Relaxed crystal structures

Co2FeAl (Fm-3m), relaxed in PBE:
{"group": "Fm-3m", "cell": {"a": 5.7}, "sites": [["Co", "8c", 0.25, 0.25, 0.25], ["Fe", "4a", 0, 0, 0], ["Al", "4b", 0.5, 0.5, 0.5]]}
